Relaxed structures: Cmcm ScSi(010) on Fm-3m CaO(100)

4 cells of ScSi(010) on 5 of CaO(100), with [100] along [01-3]; the film is strained by +3.5% and −4.9% in the plane and +0.9% along its normal. The learned potential PET-MAD placed the film on the substrate, for up to three pairs of terminations. DFT then relaxed up to 6 Å on each side of the interface, with the rest of the substrate held and the rest of the film rigid, and the same atoms of each slab alone.

The interface (40 Ca, 40 O, 24 Sc and 24 Si atoms), relaxed in r2SCAN+rVV10:
128
Lattice="3.3892 6.7783 0 -6.7783 3.3892 0 0 0 44.8" pbc="T T F"
Ca -1.694 1.692 6.516
O -3.39 3.386 6.547
O -0.001 3.386 6.547
Ca -5.083 5.081 6.516
Ca -1.694 5.081 6.516
Ca 1.696 5.081 6.516
O -3.39 6.775 6.547
O -0.001 6.775 6.547
O 3.389 6.775 6.547
Ca -1.694 8.47 6.516
O -1.695 1.694 8.892
Ca -6.778 3.388 8.882
Ca -3.389 3.388 8.882
Ca 0.001 3.388 8.882
O -5.085 5.084 8.892
O -1.695 5.084 8.892
O 1.694 5.084 8.892
Ca -3.389 6.777 8.882
Ca 0.001 6.777 8.882
O -1.695 8.473 8.892
O 0 0 11.274
Ca -1.695 1.695 11.274
O -3.389 3.389 11.274
O 0 3.389 11.274
Ca -5.084 5.084 11.274
Ca -1.695 5.084 11.274
Ca 1.695 5.084 11.274
O -3.389 6.778 11.274
O 0 6.778 11.274
Ca -1.695 8.473 11.274
Ca 0 0 13.67
O -1.695 1.695 13.67
Ca -3.389 3.389 13.67
Ca 0 3.389 13.67
O -5.084 5.084 13.67
O -1.695 5.084 13.67
O 1.695 5.084 13.67
Ca -3.389 6.778 13.67
Ca 0 6.778 13.67
O -1.695 8.473 13.67
O 0 0 16.067
Ca -1.695 1.695 16.067
O -3.389 3.389 16.067
O 0 3.389 16.067
Ca -5.084 5.084 16.067
Ca -1.695 5.084 16.067
Ca 1.695 5.084 16.067
O -3.389 6.778 16.067
O 0 6.778 16.067
Ca -1.695 8.473 16.067
Ca 0 0 18.463
O -1.695 1.695 18.463
Ca -3.389 3.389 18.463
Ca 0 3.389 18.463
O -5.084 5.084 18.463
O -1.695 5.084 18.463
O 1.695 5.084 18.463
Ca -3.389 6.778 18.463
Ca 0 6.778 18.463
O -1.695 8.473 18.463
Ca -1.694 1.694 20.753
O -6.707 3.392 20.852
O -3.459 3.386 20.853
O 0.004 3.452 20.86
Ca -5.089 5.131 20.87
Ca -1.744 5.075 20.876
Ca 1.746 5.092 20.875
O -0.002 6.715 20.859
O -3.389 6.777 20.878
Ca -1.688 8.425 20.87
O -1.693 1.694 22.897
Ca 0.056 0.211 23.206
Ca -3.445 3.176 23.207
Ca -0.212 3.45 23.206
Ca 0.215 6.716 23.205
O -1.966 4.886 23.359
O 1.969 5.28 23.356
O -5.273 5.357 23.419
Ca -3.387 6.778 23.353
O -1.503 8.197 23.416
Sc 1.004 2.415 25.7
Sc -2.444 4.36 25.739
Sc 2.454 5.805 25.741
Sc -0.996 7.746 25.701
Si -1.694 1.694 26.043
Si -5.079 3.387 26.334
Si 0.005 5.081 26.296
Si -3.385 6.776 26.414
Si -0.016 0.84 27.87
Si -3.36 2.542 27.867
Si 1.681 4.217 27.93
Si -1.669 5.945 27.93
Sc -0.854 3.37 28.484
Sc -4.238 5.056 28.527
Sc 0.866 6.792 28.484
Sc -2.528 8.495 28.527
Sc 0.007 0.844 30.646
Sc -3.382 2.539 30.646
Sc 1.702 4.233 30.646
Sc -1.688 5.928 30.646
Si -0.841 3.387 31.268
Si -4.23 5.081 31.268
Si 0.854 6.776 31.268
Si -2.535 8.47 31.268
Si 0.853 2.539 32.847
Si -2.536 4.234 32.847
Si 2.548 5.928 32.847
Si -0.841 7.623 32.847
Sc -1.689 1.691 33.468
Sc -5.078 3.386 33.468
Sc 0.006 5.081 33.468
Sc -3.383 6.775 33.468
Sc 0.851 2.54 35.589
Sc -2.538 4.235 35.589
Sc 2.546 5.93 35.589
Sc -0.843 7.624 35.589
Si -1.692 1.694 36.229
Si -5.081 3.388 36.229
Si 0.003 5.083 36.229
Si -3.386 6.777 36.229
Si 0.004 0.849 37.789
Si -3.385 2.544 37.789
Si 1.699 4.238 37.789
Si -1.69 5.933 37.789
Sc -0.844 3.391 38.312
Sc -4.233 5.085 38.312
Sc 0.85 6.78 38.312
Sc -2.539 8.475 38.312

The strained slab of Cmcm ScSi(010) alone (24 Sc and 24 Si atoms), relaxed in r2SCAN+rVV10:
48
Lattice="3.3892 6.7783 0 -6.7783 3.3892 0 0 0 25.6" pbc="T T F"
Sc 0.857 2.532 6.552
Sc -2.533 4.226 6.552
Sc 2.551 5.921 6.552
Sc -0.838 7.615 6.552
Si -1.685 1.685 6.995
Si -5.075 3.379 6.995
Si 0.009 5.074 6.995
Si -3.38 6.768 6.995
Si 0.009 0.837 8.65
Si -3.38 2.532 8.65
Si 1.704 4.226 8.65
Si -1.685 5.921 8.65
Sc -0.838 3.379 9.247
Sc -4.227 5.074 9.247
Sc 0.856 6.768 9.247
Sc -2.533 8.463 9.247
Sc 0.009 0.837 11.39
Sc -3.38 2.531 11.39
Sc 1.704 4.226 11.39
Sc -1.685 5.92 11.39
Si -0.838 3.379 12.012
Si -4.228 5.074 12.012
Si 0.856 6.768 12.012
Si -2.533 8.463 12.012
Si 0.856 2.532 13.591
Si -2.534 4.226 13.591
Si 2.55 5.921 13.591
Si -0.839 7.615 13.591
Sc -1.686 1.684 14.212
Sc -5.075 3.379 14.212
Sc 0.008 5.073 14.212
Sc -3.381 6.768 14.212
Sc 0.854 2.533 16.332
Sc -2.536 4.228 16.332
Sc 2.548 5.922 16.332
Sc -0.841 7.617 16.332
Si -1.689 1.686 16.973
Si -5.079 3.381 16.973
Si 0.005 5.075 16.973
Si -3.384 6.77 16.973
Si 0.007 0.842 18.533
Si -3.382 2.536 18.533
Si 1.701 4.231 18.533
Si -1.688 5.926 18.533
Sc -0.842 3.383 19.055
Sc -4.231 5.078 19.055
Sc 0.853 6.773 19.055
Sc -2.537 8.467 19.055
